Relaxed point defects in Y3TaN4 (Cmmm)

Each is one defect in a periodic cell, named by the atoms that it adds and removes. Nearby atoms may have rearranged, and its site needn't be the most stable one. Unless it was free, the lattice is the bulk crystal's, which may come from another functional.

One interstitial F atom (FN32Ta8Y24), relaxed in PBEsol with the lattice free:
65
Lattice="-6.7126 0 -6.6386 6.7126 0 -6.6386 0 -9.4208 6.6386" pbc="T T T"
N 0.001 -2.49 -9.937
N 1.297 -4.789 -8.291
N -1.547 -4.708 -8.291
Y -1.687 -2.338 -8.291
Y 1.655 -2.329 -8.291
N 1.817 0 -8.291
N 4.901 0 -8.291
Y 0.009 -9.396 -6.625
N -0.009 -6.916 -6.633
Y -3.354 -4.701 -6.641
Ta -0.014 -4.716 -6.638
N 0.001 -2.49 -6.645
N -3.354 -2.178 -6.632
Y 3.359 -4.807 -6.53
N 3.359 -2.034 -6.519
Y -1.665 -7.067 -4.978
Y 1.67 -7.067 -4.965
N -1.534 -4.714 -4.955
N 1.539 -4.714 -4.988
Y -5.034 -2.341 -4.975
Y -1.673 -2.341 -4.975
Y 1.678 -2.341 -4.968
Y 5.04 -2.341 -4.968
Y -3.354 -4.807 -3.413
N -3.354 -2.034 -3.424
Ta -3.354 -9.406 -3.322
Y -0.003 -9.396 -3.318
N -3.354 -7.196 -3.321
N 3.359 -7.197 -3.318
N 0.014 -6.916 -3.31
Ta 0.019 -4.716 -3.305
Y 3.359 -4.701 -3.302
Ta 6.698 -4.716 -3.304
N 0.005 -2.49 -3.298
N 3.359 -2.178 -3.311
N -4.884 -9.41 -1.652
N -1.823 -9.41 -1.652
Y -5.049 -7.063 -1.652
Y -1.658 -7.063 -1.652
Y 1.696 -7.068 -1.652
Y 5.022 -7.068 -1.652
N -1.291 -4.789 -1.652
N 1.553 -4.708 -1.652
F -3.354 -3.63 -1.652
Y -1.65 -2.329 -1.652
Y 1.692 -2.338 -1.652
Ta -3.354 -9.406 0.018
Y -0.004 -9.396 0.013
N -3.354 -7.196 0.016
N 3.359 -7.197 0.014
N 0.014 -6.916 0.006
Ta 0.019 -4.716 0
N 0.005 -2.49 -0.006
Ta 3.359 -9.416 0.072
N -4.888 -9.408 1.655
N -1.819 -9.408 1.655
N 1.824 -9.408 1.679
N 4.894 -9.408 1.68
Y -1.665 -7.067 1.674
Y 1.67 -7.067 1.66
N -1.534 -4.714 1.65
N 1.539 -4.714 1.684
Ta -3.354 -9.416 3.263
Y 0.009 -9.396 3.321
N -0.009 -6.916 3.328
